Relaxed point defects in CeAu2In (Fm-3m)

Each is one defect in a periodic cell, named by the atoms that it adds and removes. Nearby atoms may have rearranged, and its site needn't be the most stable one. Unless it was free, the lattice is the bulk crystal's, which may come from another functional.

One In vacancy (Au24Ce12In11, net moment 6.3 μB), relaxed in PBEsol:
47
Lattice="0 6.9963 -6.9963 0 -6.9963 -6.9963 -10.4944 0 10.4944" pbc="T T T"
Au -1.734 -1.641 -8.77
Au -1.764 1.641 -8.721
Ce -3.338 -3.498 -6.999
In -3.529 -0.002 -6.996
Ce -3.439 3.498 -7.001
In -0.024 3.498 -6.975
Au -5.249 -1.875 -5.328
Au -5.267 1.781 -5.296
Au -1.749 -5.368 -5.247
Au -1.749 -1.629 -5.247
Au -1.749 1.667 -5.247
Au -1.749 5.329 -5.247
In -3.502 -3.498 -3.475
Ce -0.16 -3.498 -3.495
Ce -10.39 0.004 -3.494
In -6.996 0 -3.498
Ce -3.602 -0.004 -3.503
Ce -6.98 3.498 -3.482
In -3.475 3.498 -3.519
Ce -0.059 3.498 -3.493
Au -1.734 1.641 -1.774
Au -5.279 -5.215 -1.709
Au -8.725 -1.781 -1.7
Au -5.279 -1.782 -1.709
Au -1.764 -1.641 -1.724
Au -8.744 1.875 -1.668
Au -5.232 1.856 -1.67
Au -5.232 5.141 -1.67
In -6.996 -3.498 0
In -10.464 0.002 -0.001
In -3.529 0.002 0.001
Ce -6.996 0.062 0
Ce -6.996 6.934 0
Au -8.714 -5.215 1.709
Au -8.714 -1.782 1.709
Au -5.267 -1.781 1.7
Au -8.761 1.856 1.67
Au -5.249 1.875 1.668
Au -8.761 5.141 1.67
In -10.49 -3.498 3.475
Ce -10.39 -0.004 3.503
In -6.996 0 3.498
Ce -3.602 0.004 3.494
Ce -7.013 3.498 3.482
Au -8.744 -1.875 5.328
Au -8.725 1.781 5.296
In -10.464 -0.002 6.996
